Relaxed structures from a DFT study of an O vacancy holding one H in amorphous In-Ga-Zn oxide (In:Ga:Zn = 2:1:1)

They can include metastable forms and reference structures, such as a clean host or a free molecule. Learned potentials proposed many of the starting structures, and made any amorphous part.

A periodic cell (Ga18HIn36O98Zn18, charge +1), relaxed in r2SCAN:
171
Lattice="13.1901 0 0 0 13.1901 0 0 0 13.1901" pbc="T T T"
O 12.927 12.855 0.007
O 1.96 1.153 0.135
O 6.473 3.844 0.084
O 4.281 6.19 0.134
In 7.359 2.004 0.162
O 11.219 1.919 0.341
O 1.247 10.346 0.327
O 9.893 11.466 0.395
Ga 9.423 4.924 0.533
In 5.647 11.585 0.591
O 11.25 4.989 0.696
In 9.752 9.5 0.657
Zn 4.895 4.537 0.904
O 4.121 2.565 1.044
Zn 7.162 7.339 0.963
O 0.498 3.364 1.107
O 11.769 8.861 1.097
O 8.826 3.248 1.239
O 4.178 10.158 1.152
Ga 2.15 2.557 1.337
O 2.111 7.004 1.461
In 3.989 8.097 1.475
Zn 12.57 1.789 1.746
In 0.558 11.886 1.663
O 8.3 5.841 1.819
O 4.37 12.987 1.946
Zn 9.995 1.883 1.954
O 8.457 8.563 1.965
O 6.977 1.27 2.109
O 7.065 11.437 2.144
Ga 5.116 1.437 2.312
O 5.857 7.88 2.483
In 12.028 4.738 2.607
O 9.712 0.157 2.714
In 7.508 4.044 2.729
O 5.532 4.675 2.828
Zn 6.906 9.602 2.824
Ga 7.93 12.919 2.833
O 13.147 0.406 2.908
Ga 12.024 9.155 2.945
O 12.265 10.969 2.898
O 2 11.338 2.99
O 2.386 2.514 3.112
O 11.349 2.817 3.057
In 9.085 7.074 3.438
Ga 3.589 12.112 3.401
In 1.716 6.785 3.512
O 3.203 8.293 3.478
O 0.54 5.035 3.709
O 10.778 5.935 3.751
O 13.184 8.016 3.778
In 11.396 12.646 3.915
O 5.128 2.022 4.006
In 5.295 6.551 4.014
O 10.499 8.652 4.01
Zn 1.298 1.267 4.121
In 3.813 3.642 4.167
O 4.705 10.858 4.205
O 8.348 3.016 4.278
O 3.41 5.64 4.306
O 7.402 9.832 4.689
O 7.553 13.052 4.653
O 2.712 13.177 4.744
Zn 10.27 2.803 4.754
O 7.407 6.647 4.773
Zn 1.287 11.587 4.79
Ga 3.739 9.357 4.85
Zn 9.332 9.782 5.097
In 11.864 7.165 5.223
In 6.783 1.971 5.282
O 10.312 11.383 5.287
O 10.7 0.955 5.41
In 0.317 4.181 5.637
O 4.796 7.936 5.61
In 6.24 11.496 5.562
O 12.919 12.3 5.618
O 0.617 2.16 5.653
O 2.326 10.197 5.692
O 11.463 3.766 5.96
O 5.948 3.918 6.02
O 3.21 2.946 6.061
In 6.911 8.448 6.239
In 9.173 12.966 6.246
O 5.29 0.102 6.274
O 0.283 6.159 6.288
Zn 12.39 1.109 6.408
Zn 7.356 5.309 6.418
In 3.346 0.88 6.575
O 10.409 6.523 6.593
O 12.143 8.756 6.795
In 11.903 10.851 6.774
O 8.854 9.119 6.945
O 7.816 1.369 7.01
O 5.557 10.019 7.002
O 8.765 4.202 7.093
Ga 10.51 4.788 7.136
Ga 4.489 3.718 7.169
O 7.66 11.834 7.242
O 6.54 6.82 7.504
Zn 0.541 7.59 7.546
In 4.323 7.167 7.587
In 2.171 10.481 7.686
Zn 10.218 7.947 7.811
O 2.393 8.238 7.825
O 10.454 11.984 7.917
O 3.947 5.211 8.029
O 2.515 12.699 7.98
In 6.334 0.158 8.069
O 4.714 2.092 8.097
O 12.667 1.075 8.297
O 0.178 10.912 8.397
In 8.299 2.711 8.523
In 8.76 10.511 8.586
O 11.252 4.488 8.827
Zn 0.629 12.899 8.852
O 10.035 1.685 8.962
In 5.361 10.078 9.075
Zn 7.172 7.275 9.316
O 10.547 9.314 9.321
O 9.118 6.985 9.414
O 4.656 8.16 9.425
Ga 10.191 13.113 9.368
In 11.958 2.598 9.488
O 3.127 10.399 9.539
O 0.36 7.891 9.553
O 7.288 9.345 9.647
O 5.476 12.118 9.575
H 2.122 3.699 9.656
Zn 12.499 9.674 9.683
O 6.771 1.394 9.767
Ga 5.045 2.223 9.919
O 8.071 4.141 9.89
Zn 3.299 4.699 9.901
O 8.725 12.141 9.939
In 2.555 8.317 10.038
In 3.322 12.424 10.117
In 9.86 5.141 10.36
Ga 9.975 8.109 10.649
O 3.821 1.162 10.741
O 4.989 3.851 10.653
O 1.291 12.765 10.657
O 6.201 6.521 10.777
O 11.151 0.21 10.948
O 3.146 6.418 10.891
Ga 12.967 6.784 10.97
O 11.178 6.759 11.084
In 7.168 12.843 11.127
O 0.012 2.242 11.242
O 10.776 3.337 11.254
In 6.791 4.694 11.389
O 12.139 10.038 11.592
O 0.501 5.255 11.737
Ga 4.823 7.276 11.72
Zn 7.219 9.3 11.678
Ga 10.35 1.643 11.939
Ga 0.695 0.703 11.952
O 3.391 8.73 12.025
O 8.624 1.094 12.059
O 9.054 8.714 12.073
O 8.724 5.433 12.164
O 0.709 7.838 12.181
O 6.789 11.092 12.159
In 11.354 11.838 12.297
O 3.708 11.911 12.264
In 12.475 3.752 12.569
In 2.091 6.293 12.744
O 5.972 0.471 12.8
In 3.919 0.822 12.762
O 6.075 8.218 12.857
Ga 3.004 10.328 12.905
Ga 13.076 9.218 12.982

A periodic cell (Ga18HIn36O98Zn18, charge +1), relaxed in HSE06:
171
Lattice="13.1901 0 0 0 13.1901 0 0 0 13.1901" pbc="T T T"
O 12.956 12.843 0.008
O 1.988 1.148 0.117
In 7.346 2.013 0.164
O 4.271 6.199 0.159
O 1.254 10.349 0.341
O 11.204 1.894 0.353
O 9.916 11.449 0.4
Ga 9.409 4.913 0.526
In 5.646 11.589 0.597
O 11.238 4.963 0.705
In 9.758 9.495 0.651
Zn 4.936 4.539 0.901
O 4.131 2.554 1.043
Zn 7.154 7.351 0.976
O 0.516 3.336 1.089
O 11.763 8.88 1.108
O 4.186 10.143 1.129
Ga 2.166 2.539 1.325
O 8.791 3.255 1.254
O 2.117 7.02 1.463
In 3.963 8.113 1.523
In 0.555 11.888 1.679
Zn 12.564 1.814 1.769
O 8.315 5.843 1.826
Zn 9.982 1.881 1.95
O 8.463 8.565 1.961
O 4.384 12.981 1.967
O 6.982 1.249 2.093
O 7.06 11.438 2.143
Ga 5.128 1.432 2.305
O 5.836 7.884 2.491
In 11.984 4.763 2.621
O 9.713 0.154 2.733
In 7.544 4.069 2.777
O 5.582 4.682 2.814
Zn 6.919 9.606 2.826
Ga 7.932 12.915 2.833
O 13.137 0.41 2.916
O 12.273 10.972 2.911
Ga 12.018 9.161 2.954
O 2.001 11.369 2.996
O 2.396 2.509 3.098
O 11.325 2.842 3.051
In 9.085 7.091 3.432
Ga 3.592 12.122 3.418
In 1.701 6.784 3.497
O 3.161 8.309 3.501
O 0.511 5.051 3.692
O 10.766 5.965 3.766
O 13.168 8.009 3.776
In 11.4 12.644 3.924
O 5.157 2.049 3.987
In 5.311 6.536 4.005
O 10.49 8.661 4.011
Zn 1.307 1.279 4.129
In 3.805 3.626 4.16
O 3.428 5.625 4.237
O 4.699 10.862 4.219
O 8.344 3.002 4.295
O 7.407 9.825 4.691
O 7.554 13.044 4.652
Zn 10.274 2.783 4.763
O 7.409 6.644 4.755
Zn 1.299 11.592 4.806
O 2.721 13.186 4.76
Ga 3.737 9.36 4.862
Zn 9.336 9.788 5.118
In 11.858 7.192 5.239
In 6.781 1.965 5.293
O 10.321 11.387 5.3
O 10.704 0.942 5.422
O 0.588 2.204 5.624
In 0.274 4.206 5.617
O 4.793 7.922 5.593
In 6.251 11.492 5.553
O 12.919 12.296 5.627
O 2.345 10.215 5.718
O 3.231 2.91 6.037
O 11.444 3.783 5.957
O 5.956 3.898 6.039
In 6.905 8.446 6.229
In 9.176 12.959 6.239
O 5.317 0.093 6.283
O 0.27 6.164 6.281
Zn 12.406 1.119 6.412
Zn 7.345 5.301 6.436
In 3.382 0.859 6.588
O 10.44 6.527 6.623
O 12.154 8.782 6.787
In 11.906 10.864 6.788
O 7.827 1.361 7.009
O 8.835 9.116 6.955
O 5.577 10.016 6.974
O 8.766 4.206 7.108
Ga 10.507 4.79 7.149
Ga 4.478 3.703 7.159
O 7.676 11.826 7.228
O 6.539 6.827 7.488
In 4.315 7.156 7.551
Zn 0.535 7.59 7.555
In 2.151 10.479 7.702
Zn 10.173 7.934 7.836
O 2.387 8.237 7.819
O 10.45 11.977 7.932
O 3.923 5.212 7.976
O 2.525 12.695 7.98
In 6.366 0.13 8.069
O 4.693 2.079 8.081
O 12.686 1.101 8.301
O 0.175 10.917 8.406
In 8.32 2.699 8.513
In 8.756 10.51 8.588
O 11.238 4.464 8.836
Zn 0.648 12.918 8.852
O 10.04 1.675 8.979
In 5.36 10.077 9.034
Zn 7.133 7.296 9.319
O 4.668 8.161 9.349
O 10.532 9.302 9.333
O 9.087 6.974 9.434
Ga 10.173 13.104 9.38
In 11.956 2.592 9.503
O 3.139 10.394 9.522
H 2.083 3.725 9.635
O 0.381 7.89 9.579
O 7.276 9.363 9.644
O 5.472 12.101 9.55
O 6.766 1.374 9.748
Zn 12.495 9.665 9.696
Ga 5.046 2.206 9.89
O 8.095 4.106 9.893
Zn 3.293 4.708 9.877
O 8.688 12.151 9.915
In 2.599 8.302 10.01
In 3.334 12.412 10.112
In 9.86 5.128 10.367
O 5.003 3.855 10.559
O 3.847 1.143 10.735
Ga 9.958 8.092 10.654
O 1.317 12.782 10.653
O 6.171 6.523 10.784
O 3.15 6.425 10.904
O 11.118 0.192 10.965
Ga 12.969 6.786 10.987
O 11.178 6.751 11.055
In 7.168 12.854 11.137
O 13.186 2.227 11.255
O 10.789 3.334 11.271
In 6.784 4.691 11.333
O 12.154 10.062 11.605
Zn 7.222 9.326 11.68
O 0.501 5.263 11.767
Ga 4.822 7.263 11.777
Ga 10.343 1.643 11.947
Ga 0.713 0.7 11.955
O 3.385 8.734 11.998
O 8.61 1.112 12.064
O 9.06 8.722 12.075
O 8.722 5.414 12.155
O 0.672 7.826 12.225
O 6.791 11.117 12.172
In 11.372 11.848 12.32
O 3.71 11.905 12.261
In 12.487 3.747 12.576
In 3.931 0.814 12.746
In 2.089 6.324 12.746
O 5.968 0.472 12.805
O 6.091 8.222 12.851
Ga 3.004 10.323 12.895
Ga 13.077 9.234 12.995
O 6.446 3.82 13.18
